Relaxed surfaces of InY3O6 (Ia-3)

Miller indices refer to the conventional cell with roughly a = 10.5 Å. A slab's termination, or an adsorbate's site, needn't be the most stable one. Unless it was free, the lattice is the bulk crystal's, which may come from another functional.

A (111) slab (16 In, 96 O and 48 Y atoms), relaxed in r2SCAN+rVV10:
160
Lattice="14.8218 0 0 7.4109 12.8361 0 0 0 26.466" pbc="T T F"
O 14.801 2.014 7.701
O 9.166 11.847 7.701
O 20.499 11.811 7.701
O 3.76 1.964 8.038
O 11.241 2.274 8.038
O 7.232 8.598 8.038
O 7.204 2.156 8.139
O 9.353 5.161 8.139
O 5.676 5.52 8.139
O 12.688 5.156 8.232
O 18.834 8.41 8.232
O 12.943 12.106 8.232
In 0 0 8.455
Y 9.26 2.967 8.483
Y 5.35 3.333 8.483
Y 7.623 6.536 8.483
Y 11.468 0.143 8.586
Y 1.801 2.833 8.586
Y 8.964 9.86 8.586
In 7.302 0.12 8.847
Y 13.173 3.045 8.78
In 11.067 6.264 8.847
In 3.863 6.452 8.847
Y 20.42 9.886 8.78
Y 10.872 12.741 8.78
Y 14.468 6.229 9.021
Y 17.015 9.416 9.021
Y 12.982 10.028 9.021
O 16.447 7.233 9.152
O 12.862 7.813 9.152
O 15.157 10.627 9.152
O 9.314 0.692 9.315
O 3.353 4.424 9.315
O 9.566 7.72 9.315
O 15.122 4.185 9.559
O 10.885 10.484 9.559
O 18.459 11.003 9.559
O 13.096 0.928 9.759
O 1.666 1.031 9.759
O 7.47 10.878 9.759
O 5.735 3.24 10.649
O 9.148 3.346 10.649
O 7.35 6.249 10.649
O 7.084 0.066 11.009
O 11.222 6.102 11.009
O 3.926 6.668 11.009
O 12.827 3.503 11.078
O 20.196 9.358 11.078
O 11.442 12.812 11.078
O 14.506 6.421 11.198
O 16.829 9.352 11.198
O 13.13 9.899 11.198
Y 9.016 1.203 11.519
Y 3.945 4.426 11.519
Y 9.272 7.207 11.519
Y 16.631 7.152 11.531
Y 12.7 7.694 11.531
Y 15.135 10.827 11.531
In 14.785 4.229 11.724
In 7.411 4.279 11.703
In 18.589 10.69 11.724
In 11.092 10.754 11.724
Y 2.097 0.899 11.907
Y 5.518 1.364 11.933
Y 12.995 1.367 11.907
Y 10.881 4.097 11.933
Y 5.833 7.375 11.933
Y 7.141 10.57 11.907
O 15.084 2.126 12.245
O 9.121 11.546 12.245
O 20.26 12 12.245
O 16.764 5.032 12.345
O 10.797 8.638 12.345
O 16.904 12.002 12.345
O 10.858 1.888 12.55
O 3.617 2.489 12.55
O 7.758 8.46 12.55
O 7.469 2.342 12.762
O 5.705 5.197 12.762
O 9.059 5.297 12.762
O 13.173 7.539 13.704
O 16.528 7.639 13.704
O 14.764 10.494 13.704
O 14.475 4.377 13.916
O 18.616 10.347 13.916
O 11.375 10.948 13.916
O 5.329 0.834 14.121
O 11.436 4.198 14.121
O 5.468 7.804 14.121
O 1.972 0.836 14.221
O 13.111 1.29 14.221
O 7.149 10.71 14.221
Y 16.399 5.461 14.533
Y 11.352 8.739 14.533
Y 16.714 11.472 14.533
Y 15.092 2.266 14.559
Y 9.238 11.469 14.559
Y 20.135 11.937 14.559
In 3.644 2.147 14.742
In 11.141 2.083 14.742
In 7.448 8.607 14.742
In 14.822 8.557 14.763
Y 7.098 2.009 14.935
Y 9.533 5.142 14.935
Y 12.961 5.629 14.947
Y 5.602 5.684 14.935
Y 18.288 8.41 14.947
Y 13.217 11.633 14.947
O 9.103 2.937 15.268
O 5.403 3.484 15.268
O 7.727 6.415 15.268
O 10.791 0.024 15.388
O 2.036 3.479 15.388
O 9.405 9.333 15.388
O 18.307 6.168 15.457
O 11.01 6.734 15.457
O 15.149 12.77 15.457
O 14.883 6.587 15.817
O 13.085 9.49 15.817
O 16.498 9.596 15.817
O 14.762 1.958 16.707
O 20.566 11.805 16.707
O 9.137 11.908 16.707
O 3.774 1.833 16.907
O 11.348 2.352 16.907
O 7.111 8.651 16.907
O 12.667 5.116 17.151
O 18.879 8.412 17.151
O 12.919 12.144 17.151
O 7.076 2.209 17.314
O 9.37 5.023 17.314
O 5.786 5.603 17.314
Y 9.251 2.808 17.445
Y 5.218 3.42 17.445
Y 7.764 6.607 17.445
In 18.369 6.384 17.619
In 11.166 6.572 17.619
In 14.93 12.716 17.619
Y 11.36 0.095 17.686
Y 1.813 2.95 17.686
Y 9.059 9.791 17.686
Y 13.269 2.976 17.88
Y 20.432 10.003 17.88
Y 10.765 12.693 17.88
In 0 0 18.011
Y 14.61 6.3 17.983
Y 16.883 9.503 17.983
Y 12.973 9.87 17.983
O 9.289 0.73 18.234
O 3.398 4.426 18.234
O 9.545 7.68 18.234
O 16.557 7.316 18.327
O 12.88 7.675 18.327
O 15.029 10.68 18.327
O 15.001 4.238 18.428
O 10.991 10.562 18.428
O 18.473 10.872 18.428
O 1.734 1.026 18.765
O 13.067 0.989 18.765
O 7.432 10.822 18.765

A (110) slab (8 In, 48 O and 24 Y atoms), relaxed in r2SCAN+rVV10 with the first 33 atoms held:
80
Lattice="9.0765 0 0 -3.0255 8.5574 0 0 0 28.8467" pbc="T T F"
O -0.468 2.321 11.607
In 4.538 0 11.68
In -1.513 4.279 11.68
O 6.519 6.237 11.753
Y 1.719 1.993 11.933
O 4.023 2.145 11.931
O 6.732 0.103 12.004
O 6.519 3.236 13.339
Y -1.306 7.342 13.279
O -0.468 5.194 13.412
O 4.023 5.563 13.402
Y 7.77 1.362 13.533
Y 1.719 5.641 13.533
O 0.878 0.807 13.726
O 2.028 3.43 13.653
O 0.878 7.787 13.663
Y 4.332 3.355 13.786
Y 7.357 4.425 15.132
O -2.344 6.648 15.134
O 3.904 8.521 15.061
O 3.707 1.807 15.312
In 1.513 2.139 15.385
In 4.538 6.418 15.385
O -0.681 2.472 15.459
O 2.344 6.188 15.637
Y 1.719 8.411 15.639
O 5.173 4.315 15.71
Y 7.77 0.924 16.985
O 2.147 3.472 17.044
O 0.998 0.849 17.117
O -0.878 5.049 17.107
Y 4.332 2.917 17.238
Y -1.719 7.195 17.238
O 0.883 4.182 7.692
O 3.72 2.311 7.789
Y 4.248 0.216 7.87
O 6.459 5.825 7.91
O 2.588 6.951 7.921
In 1.53 2.187 8.157
Y -1.226 4.109 8.244
In 4.557 6.446 8.187
O 2.181 0.06 8.296
O -0.582 1.941 8.318
Y 1.736 5.26 9.422
O 5.149 0.771 9.707
Y -1.723 7.199 9.739
O 5.216 7.783 9.709
Y 4.349 2.959 9.834
O 3.986 5.149 9.775
O -0.469 5.333 9.927
O 2.063 3.102 10.049
O 6.542 3.364 9.959
Y 7.382 1.241 10.066
O -0.698 8.443 11.323
O 2.004 6.428 11.397
Y 4.327 6.583 11.479
O 5.581 1.058 17.395
O 5.041 7.248 17.403
O 0.474 7.642 17.388
Y 1.302 5.497 17.462
O 8.114 2.166 18.785
Y 1.337 2.294 18.838
O 5.411 4.167 18.785
O 2.529 6.598 19.038
In 4.52 0.033 19.15
In -1.495 4.288 19.123
O 3.501 1.984 19.154
O -2.003 6.44 19.344
Y 4.728 6.275 19.444
O 0.691 4.405 19.467
O 5.685 0.993 20.595
Y 4.864 3.072 20.621
O 0.982 1.245 20.739
Y 7.772 1.39 20.81
Y 1.708 5.702 20.811
O 0.456 7.475 20.826
O 3.67 4.876 21.012
O 5.19 7.745 20.979
Y -1.694 7.761 21.017
O 7.003 3.5 21.065

A (111) slab (24 In, 144 O and 72 Y atoms), relaxed in r2SCAN+rVV10 with the first 80 atoms held:
240
Lattice="14.8218 0 0 7.4109 12.8361 0 0 0 32.517" pbc="T T F"
O 13.163 7.515 13.701
O 16.554 7.642 13.701
O 14.749 10.515 13.701
O 14.497 4.382 13.914
O 18.6 10.364 13.914
O 11.368 10.926 13.914
O 5.364 0.807 14.111
O 11.441 4.242 14.111
O 5.428 7.787 14.111
O 1.973 0.849 14.231
O 13.1 1.284 14.231
O 7.16 10.703 14.231
Y 15.075 2.286 14.539
Y 16.421 5.495 14.539
Y 11.37 8.704 14.539
Y 9.264 11.474 14.539
Y 16.675 11.474 14.539
Y 20.127 11.913 14.539
In 3.705 2.139 14.746
In 11.116 2.139 14.746
In 7.411 8.557 14.746
In 14.822 8.557 14.746
Y 7.158 1.993 14.952
Y 9.517 5.202 14.952
Y 5.558 5.641 14.952
Y 12.969 5.641 14.952
Y 18.274 8.411 14.952
Y 13.222 11.62 14.952
O 9.133 2.994 15.261
O 5.438 3.43 15.261
O 7.662 6.412 15.261
O 10.792 0.036 15.38
O 2.047 3.472 15.38
O 9.394 9.328 15.38
O 18.276 6.188 15.577
O 11.043 6.75 15.577
O 15.146 12.733 15.577
O 14.895 6.6 15.791
O 13.09 9.473 15.791
O 16.481 9.6 15.791
O 14.749 1.958 16.726
O 20.574 11.794 16.726
O 9.143 11.921 16.726
O 3.779 1.807 16.94
O 11.368 2.369 16.94
O 7.086 8.66 16.94
O 12.775 5.086 17.137
O 18.852 8.521 17.137
O 12.838 12.066 17.137
O 7.16 2.145 17.256
O 9.384 5.128 17.256
O 5.689 5.563 17.256
Y 11.37 0.146 17.565
Y 1.853 2.917 17.565
Y 9.264 2.917 17.565
Y 5.305 3.355 17.565
Y 7.664 6.564 17.565
Y 9.01 9.773 17.565
In 0 0 17.771
In 7.411 0 17.771
In 3.705 6.418 17.771
In 11.116 6.418 17.771
Y 13.222 3.063 17.978
Y 14.569 6.272 17.978
Y 16.928 9.481 17.978
Y 12.969 9.919 17.978
Y 20.38 9.919 17.978
Y 10.863 12.69 17.978
O 16.544 7.273 18.286
O 12.848 7.708 18.286
O 15.073 10.691 18.286
O 9.394 0.77 18.406
O 3.381 4.315 18.406
O 9.457 7.75 18.406
O 15.146 4.176 18.603
O 10.865 10.467 18.603
O 18.454 11.029 18.603
O 13.09 0.916 18.816
O 1.659 1.042 18.816
O 7.484 10.878 18.816
O 14.797 2.01 7.709
O 20.504 11.81 7.709
O 9.164 11.852 7.709
O 3.76 1.96 8.038
O 11.245 2.276 8.038
O 7.228 8.6 8.038
O 7.206 2.156 8.126
O 9.352 5.163 8.126
O 5.675 5.517 8.126
O 12.69 5.156 8.228
O 18.834 8.412 8.228
O 12.942 12.104 8.228
In 0 0 8.466
Y 9.261 2.97 8.477
Y 5.352 3.331 8.477
Y 7.619 6.536 8.477
Y 11.469 0.145 8.583
Y 1.802 2.831 8.583
Y 8.962 9.86 8.583
In 7.302 0.122 8.836
Y 13.173 3.046 8.788
In 11.065 6.263 8.836
In 3.866 6.451 8.836
Y 20.419 9.885 8.788
Y 10.874 12.741 8.788
Y 14.47 6.229 9.016
Y 17.014 9.417 9.016
Y 12.981 10.026 9.016
O 16.448 7.234 9.147
O 12.863 7.811 9.147
O 15.155 10.627 9.147
O 9.315 0.692 9.302
O 3.353 4.423 9.302
O 9.565 7.721 9.302
O 15.124 4.186 9.562
O 10.885 10.481 9.562
O 18.456 11.005 9.562
O 13.091 0.928 9.767
O 1.669 1.035 9.767
O 7.473 10.873 9.767
O 5.739 3.235 10.641
O 9.151 3.352 10.641
O 7.343 6.249 10.641
O 7.088 0.069 10.993
O 11.218 6.104 10.993
O 3.927 6.663 10.993
O 12.829 3.508 11.086
O 20.191 9.357 11.086
O 11.445 12.808 11.086
O 14.51 6.425 11.196
O 16.825 9.354 11.196
O 13.131 9.893 11.196
Y 9.022 1.208 11.508
Y 3.946 4.419 11.508
Y 9.265 7.209 11.508
Y 16.638 7.151 11.522
Y 12.696 7.688 11.522
Y 15.132 10.834 11.522
In 14.788 4.237 11.725
In 7.411 4.279 11.711
In 11.097 10.747 11.725
In 18.58 10.689 11.725
Y 2.105 0.905 11.913
Y 5.534 1.363 11.936
Y 12.986 1.37 11.913
Y 10.875 4.111 11.936
Y 5.824 7.362 11.936
Y 7.142 10.561 11.913
O 15.08 2.126 12.251
O 16.774 5.037 12.347
O 10.797 8.627 12.347
O 9.123 11.55 12.251
O 16.895 12.008 12.347
O 20.263 11.997 12.251
O 10.856 1.9 12.558
O 3.629 2.484 12.558
O 7.748 8.451 12.558
O 7.487 2.332 12.752
O 5.687 5.186 12.752
O 9.059 5.318 12.752
O 5.763 3.239 19.765
O 9.135 3.371 19.765
O 7.335 6.225 19.765
O 7.074 0.106 19.959
O 11.193 6.073 19.959
O 3.966 6.657 19.959
O 12.869 3.521 20.17
O 20.16 9.385 20.17
O 11.436 12.767 20.17
O 14.564 6.432 20.266
O 16.791 9.397 20.266
O 13.11 9.843 20.266
Y 8.997 1.195 20.581
Y 3.947 4.447 20.581
Y 9.288 7.195 20.581
Y 16.658 7.187 20.604
Y 12.717 7.652 20.604
Y 15.09 10.833 20.604
In 7.411 4.279 20.806
In 14.855 4.32 20.792
In 11.136 10.647 20.792
In 18.474 10.705 20.792
Y 2.126 0.87 20.995
Y 5.557 1.348 21.009
Y 13.005 1.406 20.995
Y 10.876 4.139 21.009
Y 5.8 7.349 21.009
Y 7.101 10.56 20.995
O 15.133 2.133 21.321
O 9.102 11.5 21.321
O 20.23 12.039 21.321
O 16.814 5.05 21.431
O 10.788 8.586 21.431
O 16.863 12.037 21.431
O 10.895 1.894 21.524
O 3.604 2.453 21.524
O 7.734 8.488 21.524
O 7.478 2.309 21.876
O 5.671 5.205 21.876
O 9.083 5.322 21.876
O 13.153 7.522 22.75
O 16.553 7.63 22.75
O 14.76 10.52 22.75
O 14.519 4.372 22.955
O 18.598 10.388 22.955
O 11.348 10.912 22.955
O 5.257 0.837 23.215
O 11.469 4.134 23.215
O 5.507 7.865 23.215
O 1.959 0.746 23.37
O 13.196 1.323 23.37
O 7.078 10.767 23.37
Y 15.173 2.329 23.501
Y 9.252 11.367 23.501
Y 20.04 11.976 23.501
In 10.956 2.106 23.681
In 3.757 2.295 23.681
Y 16.47 5.511 23.729
In 7.52 8.435 23.681
Y 11.359 8.653 23.729
Y 16.636 11.508 23.729
Y 13.02 5.726 23.934
Y 18.175 8.413 23.934
Y 13.271 11.533 23.934
Y 7.202 2.022 24.04
Y 9.47 5.227 24.04
Y 5.561 5.588 24.04
In 14.822 8.557 24.051
O 10.81 0.145 24.289
O 2.132 3.402 24.289
O 9.291 9.289 24.289
O 9.147 3.04 24.391
O 5.47 3.394 24.391
O 7.616 6.402 24.391
O 18.399 6.281 24.479
O 11.062 6.598 24.479
O 15.005 12.793 24.479
O 14.846 6.547 24.808
O 13.069 9.541 24.808
O 16.551 9.584 24.808
